Relaxed structures: In0.5Al0.5As/In0.75Al0.25As on In0.5Al0.5As(001)

Each layer is strained to the substrate's lattice, and an alloy is one quasirandom cell.

A superlattice of the two layers (Al17As48In31), relaxed in r2SCAN:
96
Lattice="8.3099 0 0 0 8.3099 0 0 0 35.8326" pbc="T T T"
Al 4.168 4.175 0.702
Al 8.294 4.175 0.701
Al 4.169 8.29 0.707
In 8.289 8.29 0.705
As 2.077 4.159 2.008
As 2.185 0.002 2.121
As 6.23 4.252 2.082
As 6.117 8.216 2.197
In 2.117 2.118 3.64
In 6.198 2.114 3.627
In 2.114 6.198 3.639
Al 6.199 6.199 3.602
As 8.194 6.229 5.019
As -0.001 2.076 5.146
As 4.278 6.117 5.135
As 4.162 2.185 5.262
Al 4.191 4.19 6.655
In 8.269 4.193 6.657
In 4.194 8.27 6.651
In 8.267 8.267 6.654
As 2.184 4.272 8.062
As 6.119 4.158 8.182
As 2.076 8.203 8.174
As 6.229 0.001 8.293
In 2.115 2.114 9.573
Al 6.2 2.11 9.58
Al 2.111 6.203 9.567
Al 6.201 6.204 9.574
As 0 6.121 10.866
As 8.202 2.182 10.982
As 4.158 6.233 10.98
As 4.27 2.077 11.096
Al 4.188 4.189 12.387
Al 8.275 4.19 12.376
Al 4.19 8.275 12.398
In 8.271 8.271 12.389
As 2.074 4.162 13.657
As 6.234 4.277 13.786
As 2.183 8.308 13.78
As 6.12 8.195 13.909
In 2.113 2.122 15.288
In 6.202 2.118 15.298
In 2.11 6.193 15.304
Al 6.202 6.195 15.333
As 8.219 6.226 16.729
As 0.008 2.08 16.815
As 4.249 6.11 16.828
As 4.152 2.197 16.913
Al 4.167 4.177 18.345
In 4.166 8.287 18.302
In 8.299 8.283 18.344
In 8.3 4.178 18.359
As 2.194 4.188 19.803
As 6.117 4.162 19.82
As 2.1 8.278 19.88
As 6.21 8.3 19.897
In 2.145 2.096 21.388
In 6.169 2.096 21.413
In 6.171 6.211 21.44
In 2.148 6.212 21.469
As 0.006 2.087 22.87
As 8.297 6.225 22.929
As 4.151 2.078 23.086
As 4.181 6.231 23.145
Al 4.172 0.022 24.468
In 8.285 0.024 24.462
Al 4.173 4.133 24.464
In 8.285 4.132 24.462
As 2.183 0.002 25.882
As 2.176 4.151 25.861
As 6.118 0.103 25.974
As 6.127 4.051 25.953
In 2.128 2.089 27.444
Al 6.178 2.091 27.438
In 2.136 6.219 27.437
In 6.179 6.221 27.434
As 8.208 2.076 28.825
As 0.004 6.237 28.925
As 4.258 2.169 28.98
As 4.157 6.14 29.082
In 4.17 0.027 30.498
In 8.294 0.03 30.461
Al 4.171 4.128 30.467
In 8.295 4.127 30.452
As 2.184 4.116 31.904
As 6.126 4.143 31.93
As 2.067 0.03 32.035
As 6.244 0.008 32.062
In 2.113 6.19 33.512
In 6.201 6.189 33.547
In 2.115 2.115 33.597
In 6.201 2.117 33.576
As 8.298 2.19 35.118
As 0.01 6.116 35.06
As 4.175 2.079 35.228
As 4.147 6.231 35.169
